Relaxed structures: Im-3m Mo(100) on P4/nmm BaHBr(001)

2 cells of Mo(100) on 1 of BaHBr(001), with [011] along [100]; the film is strained by +1.5% and +1.5% in the plane and −0.8% along its normal. The learned potential PET-MAD placed the film on the substrate, for up to three pairs of terminations. DFT then relaxed up to 6 Å on each side of the interface, with the rest of the substrate held and the rest of the film rigid, and the same atoms of each slab alone.

The interface (Ba6Br6H6Mo16), relaxed in r2SCAN+rVV10:
34
Lattice="4.5178 0 0 0 4.5178 0 0 0 46.08" pbc="T T F"
Br 2.258 0.002 6.792
Ba 0 2.261 7.965
H 0 0 9.376
H 2.254 2.257 9.377
Ba 2.254 0.003 10.794
Br 0 2.259 11.88
Br 2.259 0 14.17
Ba 0 2.259 15.267
H 0 0 16.694
H 2.259 2.259 16.694
Ba 2.259 0 18.122
Br 0 2.259 19.219
Br 2.259 0 21.509
Ba 0 2.256 22.582
H 2.259 2.255 24.01
H 0 4.514 24.01
Ba 2.259 4.512 25.415
Br 4.517 2.252 26.395
Mo 0.995 1.236 28.769
Mo 3.507 3.249 28.769
Mo 3.37 1.104 30.162
Mo 1.131 3.383 30.161
Mo 1.125 1.109 31.789
Mo 3.376 3.376 31.789
Mo 3.381 1.114 33.282
Mo 1.119 3.371 33.281
Mo 1.121 1.113 34.893
Mo 3.38 3.372 34.893
Mo 3.381 1.115 36.408
Mo 1.122 3.374 36.408
Mo 1.125 1.114 38.055
Mo 3.384 3.373 38.055
Mo 3.389 1.117 39.373
Mo 1.13 3.376 39.373

The strained slab of Im-3m Mo(100) alone (Mo16), relaxed in r2SCAN+rVV10:
16
Lattice="4.5178 0 0 0 4.5178 0 0 0 24" pbc="T T F"
Mo 1.12 1.111 6.72
Mo 3.379 3.37 6.72
Mo 3.378 1.111 8.047
Mo 1.119 3.37 8.047
Mo 1.118 1.111 9.695
Mo 3.377 3.37 9.695
Mo 3.377 1.111 11.178
Mo 1.118 3.37 11.178
Mo 1.118 1.111 12.793
Mo 3.377 3.37 12.793
Mo 3.378 1.112 14.308
Mo 1.119 3.371 14.308
Mo 1.121 1.111 15.955
Mo 3.38 3.37 15.955
Mo 3.386 1.115 17.273
Mo 1.127 3.374 17.273
